Relaxed crystal structures

HgZn2BeSe4 (I-4), relaxed in r2SCAN:
{"group": "I-4", "cell": {"a": 5.655, "c": 11.322}, "sites": [["Hg", "2a", 0, 0, 0], ["Be", "2c", 0, 0.5, 0.25], ["Zn", "2b", 0, 0, 0.5], ["Zn", "2d", 0, 0.5, 0.75], ["Se", "8g", 0.2504, 0.2188, 0.6381]]}

In2GaAlSe4 (P3m1), relaxed in r2SCAN:
{"group": "P3m1", "cell": {"a": 3.892, "c": 17.137}, "sites": [["Se", "1b", "1/3", "2/3", 0], ["In", "1a", 0, 0, 0.0785], ["Ga", "1a", 0, 0, 0.2316], ["Se", "1b", "1/3", "2/3", 0.2959], ["Se", "1c", "2/3", "1/3", 0.4977], ["In", "1b", "1/3", "2/3", 0.5766], ["Al", "1b", "1/3", "2/3", 0.7324], ["Se", "1c", "2/3", "1/3", 0.7946]]}

AgZn2GaSe4 (P-42m), relaxed in r2SCAN:
{"group": "P-42m", "cell": {"a": 5.808, "c": 5.634}, "sites": [["Ag", "1a", 0, 0, 0], ["Ga", "1d", 0.5, 0.5, 0], ["Zn", "2f", 0.5, 0, 0.5], ["Se", "4n", 0.2607, 0.2607, 0.2559]]}

AgZn2InSe4 (Pmn21), relaxed in r2SCAN:
{"group": "Pmn2_1", "cell": {"a": 8.265, "b": 7.175, "c": 6.819}, "sites": [["Zn", "4b", 0.2499, 0.3383, 0], ["Ag", "2a", 0, 0.837, 0.0094], ["In", "2a", 0, 0.1748, 0.5011], ["Se", "4b", 0.2504, 0.3464, 0.3613], ["Se", "2a", 0, 0.8259, 0.3949], ["Se", "2a", 0, 0.1859, 0.8838]]}

AgZn2AlSe4 (P-42m), relaxed in r2SCAN:
{"group": "P-42m", "cell": {"a": 5.789, "c": 5.645}, "sites": [["Ag", "1a", 0, 0, 0], ["Al", "1d", 0.5, 0.5, 0], ["Zn", "2f", 0.5, 0, 0.5], ["Se", "4n", 0.2631, 0.2631, 0.2545]]}

AgZn2GaSe4 (Pc), relaxed in r2SCAN:
{"group": "Pn", "cell": {"a": 8.063, "b": 7.054, "c": 6.696, "beta": 89.9}, "sites": [["Ag", "2a", 0, 0.8368, 0], ["Zn", "2a", 0.0032, 0.1804, 0.4871], ["Zn", "2a", 0.2531, 0.3424, -0.016], ["Ga", "2a", 0.7524, 0.335, -0.0145], ["Se", "2a", 0.2435, 0.3475, 0.3526], ["Se", "2a", 0.7603, 0.3368, 0.3474], ["Se", "2a", 0.005, 0.8418, 0.3891], ["Se", "2a", 0.0005, 0.1854, 0.8551]]}
